Relaxed point defects in K4GeSn3O6 (R3)

Each is one defect in a periodic cell, named by the atoms that it adds and removes. Nearby atoms may have rearranged, and its site needn't be the most stable one. Unless it was free, the lattice is the bulk crystal's, which may come from another functional.

One interstitial Sn atom (Ge4K16O24Sn13, charge -3, atomic moments summing to 0.5 μB), loosely relaxed in r2SCAN+rVV10:
57
Lattice="11.5472 0 0 5.7736 -10.0002 0 5.7736 -3.3334 -9.5549" pbc="T T T"
Sn 17.224 -13.2 -9.547
Ge 17.203 -4.529 -9.482
K 11.536 -6.554 -8.442
O 15.747 -4.099 -8.355
K 20.457 -11.565 -8.335
O 10.133 -8.933 -8.332
O 14.251 -6.754 -8.348
O 10.093 -4.168 -8.301
K 14.5 -11.693 -8.222
K 17.024 -7.164 -8.248
O 6.988 -4.845 -8.159
O 11.854 -11.505 -8.117
Sn 14.37 -5.037 -7.198
Sn 11.556 -9.814 -7.095
Sn 8.685 -5.066 -7.072
Ge 17.326 -10.062 -6.913
K 5.712 -3.319 -6.182
O 18.693 -10.977 -6.063
O 15.835 -10.767 -6.001
O 17.453 -8.43 -5.984
O 15.813 -5.813 -5.953
O 10.182 -10.761 -5.857
K 14.475 -8.247 -5.908
O 8.508 -3.378 -5.882
K 11.464 -3.322 -5.901
K 8.679 -8.435 -5.843
Sn 17.308 -6.703 -4.856
Sn 8.666 -1.671 -4.752
Sn 8.666 -11.603 -4.738
Ge 11.682 -6.592 -4.715
O 10.217 -7.372 -3.984
O 11.659 -4.943 -3.755
K 17.302 -10.001 -3.661
O 13.027 -7.492 -3.724
O 15.925 -7.529 -3.611
K 8.841 -4.98 -3.595
K 14.405 -5.029 -3.618
K 11.364 -9.767 -3.516
O 8.482 -10.02 -3.442
O 10.08 -2.349 -3.426
Sn 14.471 -8.231 -2.34
Sn 8.454 -8.113 -2.343
Sn 11.542 -3.359 -2.331
Ge 5.675 -3.053 -2.216
K 5.518 -6.023 -1.635
K 11.51 -6.669 -1.483
O 7.12 -3.985 -1.427
O 5.858 -1.472 -1.275
O 14.306 -6.5 -1.209
O 10.152 -4.382 -1.175
O 4.199 -3.787 -1.246
K 8.603 -1.719 -1.15
O 10.049 -8.904 -1.125
K 2.888 -1.408 -1.114
Sn 6.045 -8.752 -0.592
Sn 8.47 -5.022 -0.164
Sn 2.884 -4.861 -0.006

One interstitial Ge atom (Ge5K16O24Sn12, charge +2), loosely relaxed in r2SCAN+rVV10:
57
Lattice="11.5472 0 0 5.7736 -10.0002 0 5.7736 -3.3334 -9.5549" pbc="T T T"
Sn 14.433 -8.297 -9.549
Ge 6.107 -3.581 -9.508
O 11.621 -11.795 -8.626
K 18.951 -10.71 -8.632
O 7.396 -4.297 -8.512
K 11.648 -6.663 -8.443
Ge 21.324 -12.242 -8.291
K 14.595 -11.787 -8.271
O 10.224 -9.086 -8.35
O 14.401 -6.693 -8.265
O 10.337 -4.293 -8.267
O 16.142 -4.066 -8.312
K 17.285 -6.72 -8.217
Sn 11.562 -10.092 -7.239
Sn 8.79 -5.007 -7.152
Sn 14.509 -5.018 -7.143
Ge 17.006 -9.892 -6.738
O 10.039 -11.431 -6.502
O 18.495 -10.879 -6.045
K 8.646 -8.418 -6.013
O 17.412 -8.293 -5.92
K 5.953 -3.501 -5.859
O 8.672 -3.369 -5.925
K 11.428 -3.339 -5.901
K 14.395 -8.171 -5.833
O 15.855 -5.704 -5.805
O 15.632 -10.55 -5.73
Sn 20.02 -11.724 -4.966
Sn 17.287 -6.684 -4.679
Ge 11.565 -6.679 -4.613
Sn 8.623 -1.753 -4.644
O 8.81 -10.12 -3.778
O 10.046 -7.417 -3.782
O 12.884 -7.619 -3.664
O 11.594 -5.044 -3.699
K 11.517 -10.023 -3.56
K 14.439 -5.049 -3.553
K 17.283 -10.005 -3.528
K 8.755 -4.968 -3.538
O 15.964 -7.564 -3.407
O 10.123 -2.396 -3.404
Sn 8.724 -8.444 -2.574
Sn 11.565 -3.434 -2.399
Sn 14.356 -8.192 -2.318
Ge 5.911 -3.332 -2.252
K 11.386 -6.673 -1.45
O 4.414 -4.062 -1.391
O 7.243 -4.236 -1.301
O 5.966 -1.701 -1.339
K 3.107 -1.631 -1.32
O 10.075 -9.111 -1.179
K 5.737 -6.6 -1.219
O 14.192 -6.443 -1.245
K 8.753 -1.74 -1.097
O 10.287 -4.263 -1.018
Sn 3.069 -4.823 -0.087
Sn 5.785 -0.09 -0.107

One interstitial Ge atom (Ge5K16O24Sn12, charge -2), relaxed in r2SCAN+rVV10:
57
Lattice="11.5472 0 0 5.7736 -10.0002 0 5.7736 -3.3334 -9.5549" pbc="T T T"
Ge 22.105 -12.643 -9.487
Sn 14.476 -8.285 -9.543
K 14.299 -11.903 -8.391
O 11.615 -11.509 -8.369
K 11.59 -6.69 -8.417
O 7.233 -4.474 -8.392
O 9.981 -8.919 -8.273
O 14.376 -6.619 -8.32
K 17.178 -6.607 -8.276
O 10.278 -4.303 -8.288
K 19.872 -11.212 -8.214
O 15.379 -3.604 -8.131
Sn 11.434 -9.892 -7.164
Sn 8.718 -5.067 -7.165
Sn 14.301 -4.957 -7.078
Ge 17.204 -9.962 -6.893
K 5.767 -3.287 -6.244
O 15.711 -10.679 -6.047
O 17.321 -8.31 -6.022
O 18.547 -10.881 -5.933
O 10.105 -10.807 -5.905
K 14.417 -8.221 -5.889
O 15.864 -5.641 -5.884
O 8.574 -3.404 -5.933
K 11.394 -3.316 -5.882
K 8.633 -8.382 -5.849
Sn 20.131 -11.63 -4.81
Sn 17.247 -6.668 -4.762
Sn 8.66 -1.698 -4.77
Ge 11.472 -6.739 -4.624
O 11.526 -5.071 -3.816
O 12.902 -7.556 -3.715
O 10.018 -7.477 -3.669
K 17.287 -9.974 -3.592
K 11.456 -9.94 -3.572
K 14.345 -5.137 -3.578
O 8.6 -10.046 -3.543
K 8.803 -4.964 -3.54
O 10.13 -2.363 -3.484
O 15.943 -7.543 -3.441
Sn 11.643 -3.337 -2.386
Sn 8.637 -8.399 -2.318
Sn 14.364 -8.32 -2.325
Ge 5.926 -3.343 -2.217
K 11.483 -6.663 -1.375
O 4.426 -4.146 -1.387
K 3.351 -1.722 -1.383
O 7.253 -4.277 -1.306
O 6.024 -1.713 -1.255
K 5.7 -6.578 -1.172
O 14.181 -6.608 -1.159
O 10.184 -9.094 -1.121
O 10.276 -4.259 -1.099
K 8.778 -1.761 -1.126
Ge 0.759 -0.756 -0.609
Sn 2.904 -4.863 -0.142
Sn 5.832 -0.051 -0.007

One interstitial Ge atom (Ge5K16O24Sn12, charge -4), loosely relaxed in r2SCAN+rVV10:
57
Lattice="11.5472 0 0 5.7736 -10.0002 0 5.7736 -3.3334 -9.5549" pbc="T T T"
Ge 5.798 -3.346 -9.336
K 11.769 -6.78 -8.748
Ge 17.161 -10.373 -8.649
O 11.683 -11.67 -8.479
O 15.864 -3.977 -8.46
K 14.376 -11.958 -8.386
K 20.255 -11.545 -8.355
O 7.149 -4.299 -8.386
O 10.137 -9.044 -8.314
K 17.083 -6.722 -8.283
O 10.22 -4.325 -8.319
O 14.265 -6.429 -8.11
Sn 11.549 -10.039 -7.198
Sn 8.68 -4.979 -7.144
Sn 14.492 -4.779 -7.088
Ge 17.22 -9.943 -6.407
K 14.521 -8.102 -6.147
O 10.137 -10.937 -5.973
K 5.818 -3.275 -6.023
K 11.463 -3.245 -6.007
K 8.708 -8.505 -5.896
O 17.576 -8.213 -5.899
O 8.687 -3.26 -5.947
O 15.99 -5.605 -5.827
O 18.56 -10.914 -5.635
O 15.774 -10.329 -5.335
Ge 11.601 -6.66 -4.804
Sn 5.891 -6.55 -4.709
Sn 2.91 -1.699 -4.68
Sn 8.652 -1.667 -4.606
O 13.07 -7.536 -3.929
O 10.176 -7.434 -3.858
O 11.691 -4.987 -3.9
K 11.436 -9.978 -3.563
K 14.527 -5.049 -3.59
O 8.697 -10.09 -3.468
K 8.804 -4.942 -3.484
O 16.125 -7.452 -3.432
O 10.119 -2.411 -3.397
K 17.482 -9.942 -3.261
Sn 14.497 -8.26 -2.531
Sn 11.607 -3.435 -2.445
Ge 5.619 -3.245 -2.422
Sn 8.806 -8.139 -2.341
K 11.78 -6.671 -1.828
O 7.004 -4.182 -1.795
O 4.192 -4.037 -1.378
O 5.84 -1.674 -1.412
O 10.196 -9.194 -1.259
O 14.423 -6.676 -1.233
K 5.822 -6.467 -1.143
O 10.332 -4.301 -1.149
K 3.025 -1.552 -1.148
K 8.603 -2.123 -1.021
Sn 9.158 -5.765 -0.068
Sn 2.893 -4.97 -0.049
Sn 5.844 -0.01 -0.032

One interstitial Ge atom (Ge5K16O24Sn12, charge +1, atomic moments summing to 0.5 μB), loosely relaxed in r2SCAN+rVV10:
57
Lattice="11.5472 0 0 5.7736 -10.0002 0 5.7736 -3.3334 -9.5549" pbc="T T T"
O 16.172 -4.361 -8.686
Ge 21.26 -12.607 -8.546
K 19.262 -10.709 -8.466
K 11.632 -6.696 -8.45
O 7.424 -4.359 -8.525
O 11.541 -11.977 -8.446
O 10.121 -9.106 -8.409
K 14.568 -11.77 -8.258
K 17.307 -6.779 -8.265
O 14.401 -6.84 -8.235
O 10.367 -4.266 -8.227
Sn 11.511 -10.08 -7.276
Sn 14.487 -5.088 -7.205
Sn 8.808 -5.011 -7.134
Ge 17.074 -9.892 -6.776
O 18.528 -10.819 -5.984
O 10.193 -10.781 -5.924
K 8.683 -8.389 -5.928
O 17.377 -8.274 -5.942
O 15.882 -5.656 -5.857
K 5.847 -3.36 -5.914
O 8.615 -3.364 -5.926
K 11.48 -3.275 -5.905
O 15.67 -10.61 -5.846
K 14.399 -8.227 -5.84
Sn 20.125 -11.606 -4.922
Sn 17.279 -6.661 -4.706
Sn 8.63 -1.717 -4.687
Ge 11.518 -6.685 -4.605
O 12.879 -7.588 -3.702
O 10.024 -7.401 -3.702
O 11.594 -5.026 -3.736
K 11.443 -9.992 -3.567
K 8.74 -4.952 -3.554
K 14.42 -5.045 -3.61
O 8.58 -10.086 -3.539
K 17.29 -9.987 -3.547
O 10.124 -2.389 -3.45
O 15.947 -7.536 -3.431
Sn 8.69 -8.367 -2.438
Sn 11.57 -3.422 -2.427
Sn 14.338 -8.213 -2.344
Ge 5.921 -3.313 -2.252
O 4.408 -4.08 -1.468
K 11.445 -6.675 -1.383
O 14.17 -6.462 -1.266
O 7.219 -4.259 -1.293
O 5.949 -1.696 -1.292
K 3.132 -1.626 -1.295
K 5.69 -6.65 -1.186
K 8.72 -1.811 -1.182
O 10.098 -9.086 -1.112
O 10.272 -4.259 -1.077
Sn 3.041 -4.797 -0.157
Sn 5.825 -0.052 -0.065
Sn 8.675 -5.038 -0.044
Ge 0.427 -0.276 -0.034

One interstitial Ge atom (Ge5K16O24Sn12, charge -1, atomic moments summing to 0.5 μB), loosely relaxed in r2SCAN+rVV10:
57
Lattice="11.5472 0 0 5.7736 -10.0002 0 5.7736 -3.3334 -9.5549" pbc="T T T"
Sn 14.466 -8.278 -9.539
Ge 22.067 -12.651 -9.447
O 11.658 -11.555 -8.395
K 11.587 -6.694 -8.423
O 7.199 -4.443 -8.377
K 14.381 -11.857 -8.346
O 9.996 -8.946 -8.28
O 14.374 -6.627 -8.316
K 17.173 -6.625 -8.259
O 10.258 -4.31 -8.305
K 19.835 -11.209 -8.215
O 15.359 -3.636 -8.137
Sn 11.44 -9.936 -7.192
Sn 8.715 -5.058 -7.167
Sn 14.289 -4.986 -7.061
Ge 17.197 -9.961 -6.896
K 5.761 -3.301 -6.229
O 15.71 -10.676 -6.037
O 17.321 -8.315 -6.024
O 18.54 -10.88 -5.936
O 10.109 -10.827 -5.925
K 8.641 -8.389 -5.866
K 14.42 -8.224 -5.881
O 15.862 -5.649 -5.88
O 8.582 -3.404 -5.939
K 11.386 -3.307 -5.899
Sn 20.127 -11.617 -4.825
Sn 17.244 -6.679 -4.763
Sn 8.649 -1.702 -4.778
Ge 11.472 -6.702 -4.604
O 11.548 -5.033 -3.758
O 12.881 -7.539 -3.716
O 8.607 -10.037 -3.553
K 17.285 -9.977 -3.61
K 11.461 -9.944 -3.58
O 10.011 -7.423 -3.65
K 14.381 -5.124 -3.564
K 8.758 -4.952 -3.553
O 10.11 -2.36 -3.477
O 15.941 -7.545 -3.436
Sn 11.587 -3.392 -2.438
Sn 8.675 -8.397 -2.343
Sn 14.344 -8.296 -2.339
Ge 5.936 -3.352 -2.228
O 4.437 -4.152 -1.394
K 3.39 -1.737 -1.446
K 11.485 -6.671 -1.321
O 7.254 -4.289 -1.308
O 6.037 -1.721 -1.269
K 5.691 -6.575 -1.176
O 14.174 -6.596 -1.165
O 10.186 -9.1 -1.127
O 10.271 -4.237 -1.084
K 8.762 -1.759 -1.114
Ge 0.828 -0.68 -0.552
Sn 2.931 -4.866 -0.137
Sn 5.83 -0.071 -0.016

One interstitial Ge atom (Ge5K16O24Sn12, charge -3, atomic moments summing to 0.5 μB), loosely relaxed in r2SCAN+rVV10:
57
Lattice="11.5472 0 0 5.7736 -10.0002 0 5.7736 -3.3334 -9.5549" pbc="T T T"
Sn 14.813 -8.723 -9.415
Ge 5.799 -3.36 -9.345
K 11.75 -6.736 -8.726
Ge 17.135 -10.164 -8.611
O 11.641 -11.7 -8.471
O 15.866 -4.064 -8.484
K 14.395 -11.872 -8.429
O 7.167 -4.273 -8.409
K 20.231 -11.56 -8.342
O 10.17 -9.044 -8.328
O 14.507 -6.783 -8.288
K 17.306 -6.729 -8.269
O 10.227 -4.27 -8.343
Sn 11.557 -10.056 -7.206
Sn 14.531 -5.03 -7.227
Sn 8.699 -4.94 -7.165
Ge 17.238 -9.945 -6.361
O 10.132 -10.913 -5.96
K 8.729 -8.493 -5.982
K 14.538 -8.153 -5.984
K 5.789 -3.301 -6.037
K 11.482 -3.285 -6.028
O 8.688 -3.241 -5.971
O 15.977 -5.691 -5.879
O 17.637 -8.251 -5.766
O 18.547 -10.977 -5.619
O 15.778 -10.349 -5.325
Ge 11.61 -6.666 -4.798
Sn 5.867 -6.556 -4.669
Sn 2.912 -1.704 -4.696
Sn 8.645 -1.678 -4.619
O 13.03 -7.55 -3.87
O 10.147 -7.444 -3.902
O 11.673 -4.999 -3.896
K 11.459 -9.988 -3.582
K 14.516 -5.051 -3.594
O 8.646 -10.065 -3.471
K 8.775 -4.93 -3.484
O 16.085 -7.451 -3.407
O 10.115 -2.419 -3.408
K 17.418 -9.965 -3.244
Sn 8.788 -8.229 -2.463
Sn 14.462 -8.246 -2.469
Sn 11.591 -3.443 -2.453
Ge 5.658 -3.239 -2.395
K 11.663 -6.68 -1.802
O 7.046 -4.134 -1.701
O 4.222 -4.039 -1.393
O 5.835 -1.635 -1.402
O 10.19 -9.11 -1.276
O 14.369 -6.648 -1.211
O 10.271 -4.299 -1.187
K 5.815 -6.457 -1.135
K 8.617 -2.017 -1.101
K 3.037 -1.564 -1.147
Sn 11.604 -9.966 -0.057
Sn 2.912 -4.948 -0.041

One interstitial O atom (Ge4K16O25Sn12, charge +2), loosely relaxed in r2SCAN+rVV10:
57
Lattice="11.5472 0 0 5.7736 -10.0002 0 5.7736 -3.3334 -9.5549" pbc="T T T"
Ge 5.749 -3.352 -9.349
O 11.66 -11.703 -8.521
O 13.321 -9.325 -8.53
O 7.093 -4.305 -8.493
O 15.792 -4.006 -8.484
K 14.484 -11.74 -8.355
K 20.255 -11.542 -8.358
O 14.216 -6.481 -8.388
O 10.185 -9.02 -8.299
K 17.183 -6.687 -8.342
K 11.453 -6.611 -8.331
O 10.163 -4.234 -8.289
Sn 11.594 -10.085 -7.314
Sn 8.573 -4.949 -7.215
Sn 14.492 -4.868 -7.155
Ge 17.33 -10.047 -6.945
O 18.696 -10.962 -6.059
O 17.432 -8.377 -6.13
K 14.479 -8.256 -6.065
O 15.863 -10.756 -6.028
K 8.726 -8.429 -5.977
O 15.884 -5.753 -5.958
K 5.769 -3.329 -6.001
O 10.255 -10.904 -5.907
O 8.513 -3.379 -5.904
K 11.42 -3.33 -5.939
Sn 17.308 -6.753 -4.868
Sn 14.453 -11.65 -4.85
Sn 8.658 -11.591 -4.822
Ge 11.547 -6.667 -4.588
O 12.946 -7.552 -3.754
O 10.091 -7.424 -3.727
K 8.682 -4.985 -3.667
O 11.62 -5.02 -3.684
K 11.457 -9.96 -3.577
K 17.307 -10.026 -3.614
K 14.471 -5.088 -3.577
O 8.525 -10.044 -3.499
O 16.001 -7.574 -3.532
O 9.973 -2.417 -3.429
Sn 14.399 -8.254 -2.479
Sn 8.728 -8.298 -2.446
Sn 11.39 -3.457 -2.389
Ge 5.656 -3.23 -2.255
O 7.099 -4.238 -1.585
O 4.286 -4.032 -1.306
O 5.881 -1.675 -1.287
K 5.695 -6.66 -1.196
K 11.59 -6.735 -1.222
K 2.886 -1.561 -1.173
K 8.657 -1.545 -1.192
O 10.098 -9.034 -1.115
O 14.355 -6.698 -1.148
O 10.11 -4.515 -1.045
Sn 8.363 -4.635 -0.113
Sn 2.966 -4.985 -0.045
Sn 5.728 -0.047 -0.026

One interstitial O atom (Ge4K16O25Sn12, charge -2), loosely relaxed in r2SCAN+rVV10:
57
Lattice="11.5472 0 0 5.7736 -10.0002 0 5.7736 -3.3334 -9.5549" pbc="T T T"
Sn 14.595 -8.437 -9.362
Ge 5.788 -3.345 -9.297
K 11.657 -6.75 -8.514
O 11.678 -11.706 -8.397
O 7.183 -4.261 -8.424
O 15.861 -4.082 -8.399
K 14.491 -11.809 -8.254
K 20.257 -11.597 -8.251
K 17.261 -6.634 -8.253
O 10.117 -9.057 -8.236
O 10.238 -4.28 -8.212
O 14.439 -6.751 -8.139
Sn 11.503 -10.085 -7.127
Sn 8.637 -4.994 -7.14
Sn 14.505 -4.996 -7.123
Ge 17.232 -9.958 -6.989
O 18.633 -10.812 -6.216
O 15.78 -10.728 -5.99
O 17.346 -8.31 -6.043
O 10.111 -10.911 -5.9
K 8.636 -8.508 -5.898
K 5.751 -3.3 -5.852
K 11.48 -3.281 -5.89
K 14.478 -8.257 -5.844
O 15.912 -5.656 -5.773
O 8.576 -3.417 -5.837
Sn 17.311 -6.736 -4.735
Sn 8.692 -1.694 -4.73
Sn 14.372 -1.739 -4.706
Ge 11.528 -6.694 -4.515
K 17.318 -10.039 -3.67
O 12.89 -7.643 -3.615
O 10.031 -7.395 -3.622
O 11.664 -5.058 -3.622
K 11.36 -10.058 -3.515
O 8.477 -10.016 -3.519
K 14.5 -5.032 -3.494
O 4.374 -2.523 -3.487
O 15.957 -7.597 -3.443
O 10.113 -2.41 -3.42
K 8.658 -4.901 -3.342
Sn 8.677 -8.348 -2.377
Sn 11.591 -3.413 -2.374
Ge 5.656 -3.275 -2.354
Sn 14.379 -8.323 -2.347
K 11.549 -6.713 -1.183
O 4.345 -4.124 -1.235
O 5.907 -1.729 -1.231
K 3.003 -1.628 -1.193
O 10.097 -9.09 -1.068
O 14.306 -6.73 -1.065
K 5.704 -6.612 -1.109
K 8.641 -1.982 -1.083
O 7.343 -4.563 -0.978
O 10.35 -4.271 -0.998
Sn 2.96 -4.98 -0.004
Sn 5.775 -0.102 -0.007

One interstitial O atom (Ge4K16O25Sn12, charge +1, atomic moments summing to 0.7 μB), loosely relaxed in r2SCAN+rVV10:
57
Lattice="11.5472 0 0 5.7736 -10.0002 0 5.7736 -3.3334 -9.5549" pbc="T T T"
Ge 5.754 -3.321 -9.35
O 13.388 -9.357 -8.604
O 11.63 -11.7 -8.464
O 7.101 -4.282 -8.48
O 15.803 -4.016 -8.483
O 14.227 -6.488 -8.404
K 14.478 -11.751 -8.345
K 20.266 -11.535 -8.342
O 10.164 -9.035 -8.295
K 17.191 -6.669 -8.342
K 11.459 -6.633 -8.336
O 10.172 -4.24 -8.292
Sn 11.587 -10.067 -7.247
Sn 8.578 -4.951 -7.211
Sn 14.483 -4.87 -7.17
Ge 17.303 -10.036 -6.964
O 18.669 -10.939 -6.069
O 17.412 -8.37 -6.126
K 14.462 -8.271 -6.077
O 15.851 -10.755 -6.021
K 8.711 -8.451 -5.97
O 15.876 -5.747 -5.959
K 5.767 -3.318 -6.007
O 10.176 -10.944 -5.899
O 8.527 -3.376 -5.903
K 11.418 -3.323 -5.934
Sn 17.306 -6.745 -4.866
Sn 14.457 -11.655 -4.821
Sn 20.148 -11.612 -4.805
Ge 11.551 -6.662 -4.601
O 12.944 -7.558 -3.754
O 10.094 -7.429 -3.731
K 8.704 -4.981 -3.665
O 11.63 -5.023 -3.674
K 11.442 -9.97 -3.6
K 17.302 -10.014 -3.625
K 14.473 -5.092 -3.571
O 8.516 -10.033 -3.497
O 15.996 -7.568 -3.531
O 10.022 -2.424 -3.433
Sn 14.396 -8.259 -2.472
Sn 8.728 -8.294 -2.441
Sn 11.44 -3.453 -2.386
Ge 5.653 -3.235 -2.273
O 7.115 -4.221 -1.595
O 4.282 -4.028 -1.301
O 5.88 -1.679 -1.293
K 5.701 -6.661 -1.161
K 11.587 -6.733 -1.228
O 14.346 -6.69 -1.156
K 2.888 -1.558 -1.168
K 8.67 -1.551 -1.201
O 10.109 -9.041 -1.121
O 10.133 -4.492 -1.071
Sn 8.393 -4.639 -0.141
Sn 2.957 -4.985 -0.039
Sn 5.74 -0.054 -0.03

One interstitial O atom (Ge4K16O25Sn12, charge -1, atomic moments summing to 0.7 μB), loosely relaxed in r2SCAN+rVV10:
57
Lattice="11.5472 0 0 5.7736 -10.0002 0 5.7736 -3.3334 -9.5549" pbc="T T T"
Sn 8.709 -8.341 -9.506
Sn 14.397 -8.331 -9.537
Sn 11.546 -3.397 -9.505
Ge 5.775 -3.355 -9.304
O 11.657 -11.715 -8.407
O 7.164 -4.276 -8.434
O 15.841 -4.092 -8.41
K 14.469 -11.779 -8.263
K 11.563 -6.705 -8.333
K 17.21 -6.674 -8.276
K 20.26 -11.604 -8.236
O 10.115 -9.072 -8.206
O 14.34 -6.74 -8.242
O 10.217 -4.261 -8.202
Sn 14.474 -5.003 -7.156
Sn 11.516 -10.109 -7.117
Sn 8.61 -4.98 -7.137
Ge 17.28 -9.993 -6.958
O 18.661 -10.853 -6.118
O 15.794 -10.731 -6.021
O 17.385 -8.338 -6.041
O 10.139 -10.938 -5.872
K 8.665 -8.513 -5.869
K 14.488 -8.264 -5.888
K 5.752 -3.343 -5.882
K 11.484 -3.294 -5.875
O 15.866 -5.734 -5.842
O 8.556 -3.397 -5.841
Sn 17.294 -6.74 -4.764
Sn 8.711 -1.673 -4.739
Sn 14.419 -1.749 -4.689
Ge 11.553 -6.702 -4.52
K 17.354 -10.035 -3.642
O 12.914 -7.634 -3.625
O 10.059 -7.41 -3.625
O 11.667 -5.057 -3.63
O 8.55 -10.068 -3.474
K 11.41 -10.089 -3.489
K 14.531 -5.037 -3.481
K 8.724 -4.932 -3.486
O 4.594 -2.67 -3.481
O 10.15 -2.4 -3.452
O 15.974 -7.601 -3.442
Sn 8.713 -8.359 -2.378
Sn 14.386 -8.316 -2.353
Sn 11.57 -3.428 -2.376
Ge 5.699 -3.289 -2.112
K 11.545 -6.693 -1.185
O 7.145 -4.314 -1.249
O 5.949 -1.717 -1.156
K 2.987 -1.621 -1.163
K 5.673 -6.657 -1.1
O 14.332 -6.721 -1.064
O 10.223 -4.273 -1.063
O 4.34 -4.093 -1.132
K 8.708 -1.814 -1.115
O 10.113 -9.078 -1.046

K in place of one Sn atom (Ge4K17O24Sn11, charge -1), loosely relaxed in r2SCAN+rVV10:
56
Lattice="11.5472 0 0 5.7736 -10.0002 0 5.7736 -3.3334 -9.5549" pbc="T T T"
Ge 5.778 -3.353 -9.406
O 11.708 -11.69 -8.6
O 7.15 -4.269 -8.478
O 15.843 -4.046 -8.458
K 14.487 -11.741 -8.352
K 11.546 -6.671 -8.392
O 10.138 -9.021 -8.325
K 17.225 -6.664 -8.336
O 14.321 -6.649 -8.302
O 10.207 -4.256 -8.286
K 20.312 -11.534 -8.224
Sn 11.645 -10.048 -7.284
Sn 8.613 -4.983 -7.198
Sn 14.499 -4.942 -7.189
Ge 17.21 -9.988 -7.06
O 18.502 -10.947 -6.271
O 15.692 -10.678 -6.107
O 17.38 -8.324 -6.111
K 5.824 -3.307 -6.091
O 10.438 -10.915 -5.988
K 14.481 -8.231 -5.965
K 11.387 -3.269 -5.99
O 15.901 -5.66 -5.858
O 8.558 -3.38 -5.913
K 8.681 -8.758 -5.843
Sn 14.432 -11.635 -4.811
Sn 17.331 -6.748 -4.82
K 14.393 -2.04 -4.666
Ge 11.55 -6.668 -4.59
K 17.409 -10.028 -3.763
O 12.93 -7.59 -3.687
O 10.082 -7.351 -3.687
O 11.703 -4.992 -3.719
K 11.324 -9.99 -3.598
K 8.719 -4.917 -3.573
O 15.967 -7.601 -3.516
K 14.473 -5.227 -3.526
O 10.12 -2.369 -3.539
O 8.502 -9.937 -3.296
Sn 11.55 -3.363 -2.461
Sn 14.385 -8.337 -2.414
Sn 8.732 -8.233 -2.33
Ge 5.762 -3.307 -2.215
O 4.245 -4.043 -1.376
O 7.124 -4.216 -1.302
O 5.85 -1.674 -1.316
K 5.684 -6.647 -1.198
K 11.56 -6.632 -1.229
K 8.707 -1.735 -1.184
O 14.346 -6.723 -1.137
O 10.215 -4.179 -1.144
K 2.955 -1.508 -1.13
O 10.214 -8.971 -1.04
Sn 2.945 -4.98 -0.044
Sn 8.622 -4.934 -0.045
Sn 5.817 -0.064 -0.013

K in place of one Ge atom (Ge3K17O24Sn12, charge -1), loosely relaxed in r2SCAN+rVV10:
56
Lattice="11.5472 0 0 5.7736 -10.0002 0 5.7736 -3.3334 -9.5549" pbc="T T T"
O 11.745 -11.355 -8.487
O 7.385 -4.503 -8.48
O 15.515 -4.151 -8.469
K 11.547 -6.666 -8.395
K 14.402 -11.872 -8.332
K 20.403 -11.589 -8.338
K 17.157 -6.54 -8.33
O 10.02 -8.912 -8.235
O 14.266 -6.851 -8.25
O 10.361 -4.228 -8.232
Sn 11.535 -9.9 -7.173
Sn 14.349 -5.066 -7.168
Sn 8.751 -5.037 -7.16
Ge 17.32 -9.996 -7.032
K 5.775 -3.332 -6.505
O 18.699 -10.906 -6.121
O 15.847 -10.739 -6.117
O 17.41 -8.357 -6.11
O 10.203 -10.885 -5.883
K 8.693 -8.417 -5.917
K 14.493 -8.261 -5.93
O 15.879 -5.722 -5.88
O 8.566 -3.376 -5.896
K 11.459 -3.316 -5.919
Sn 14.469 -11.652 -4.846
Sn 20.177 -11.632 -4.842
Sn 17.311 -6.716 -4.84
Ge 11.541 -6.666 -4.556
K 17.325 -10.004 -3.85
O 12.935 -7.578 -3.659
K 11.442 -9.999 -3.57
O 10.055 -7.394 -3.633
K 14.485 -5.094 -3.574
O 11.656 -5.008 -3.648
K 8.717 -4.903 -3.579
O 8.511 -10.068 -3.494
O 16.025 -7.618 -3.483
O 10.114 -2.321 -3.485
Sn 8.705 -8.341 -2.403
Sn 14.401 -8.293 -2.408
Sn 11.524 -3.372 -2.411
Ge 5.773 -3.329 -2.216
O 7.148 -4.257 -1.324
O 4.287 -4.063 -1.318
O 5.88 -1.688 -1.306
K 11.549 -6.663 -1.213
K 5.649 -6.542 -1.152
O 10.118 -9.06 -1.11
O 14.351 -6.713 -1.123
O 10.192 -4.228 -1.118
K 8.614 -1.84 -1.145
K 3.058 -1.619 -1.148
K 17.322 -10.001 -0.474
Sn 2.889 -4.953 -0.054
Sn 8.61 -5.018 -0.048
Sn 5.821 -0.038 -0.044

K in place of one O atom (Ge4K17O23Sn12, charge +1), loosely relaxed in r2SCAN+rVV10:
56
Lattice="11.5472 0 0 5.7736 -10.0002 0 5.7736 -3.3334 -9.5549" pbc="T T T"
Sn 8.832 -8.364 -9.544
K 11.722 -11.621 -8.624
O 7.158 -4.033 -8.631
O 15.902 -4.011 -8.562
K 11.565 -6.588 -8.465
O 10.38 -9.182 -8.412
K 14.774 -11.68 -8.275
K 20.116 -11.552 -8.309
K 17.209 -6.919 -8.313
O 14.345 -6.711 -8.341
O 10.196 -4.23 -8.28
Sn 14.544 -4.97 -7.288
Sn 8.524 -4.886 -7.288
Ge 17.331 -10.014 -6.934
Sn 11.496 -9.391 -6.667
O 18.72 -10.909 -6.062
O 17.434 -8.365 -6.061
O 10.243 -10.9 -5.981
O 15.869 -10.713 -6.006
O 15.947 -5.694 -5.974
O 8.494 -3.295 -5.995
K 8.573 -8.344 -5.872
K 14.556 -8.2 -5.941
K 11.457 -3.354 -5.889
K 5.761 -3.335 -5.829
Sn 8.662 -11.599 -4.811
Sn 14.485 -11.636 -4.788
Sn 17.306 -6.722 -4.838
Ge 11.501 -6.708 -4.577
O 12.896 -7.602 -3.684
O 10.011 -7.391 -3.658
O 11.655 -5.029 -3.743
K 17.327 -10.013 -3.647
O 15.936 -7.558 -3.564
K 14.405 -5.095 -3.595
K 8.767 -4.906 -3.615
O 8.572 -10.018 -3.516
O 10.12 -2.408 -3.495
K 11.444 -9.977 -3.433
Sn 8.703 -8.318 -2.369
Sn 14.394 -8.304 -2.433
Sn 11.528 -3.416 -2.361
Ge 5.754 -3.295 -2.238
K 5.671 -6.449 -1.454
O 7.157 -4.203 -1.392
K 11.596 -6.667 -1.281
O 4.293 -4.071 -1.339
O 5.848 -1.689 -1.288
K 8.612 -1.823 -1.25
K 3.008 -1.615 -1.228
O 10.162 -9.025 -1.105
O 14.403 -6.733 -1.106
O 10.168 -4.367 -1.136
Ge 11.493 -0.826 -0.297
Sn 8.544 -4.988 -0.07
Sn 5.783 -0.072 -0.027
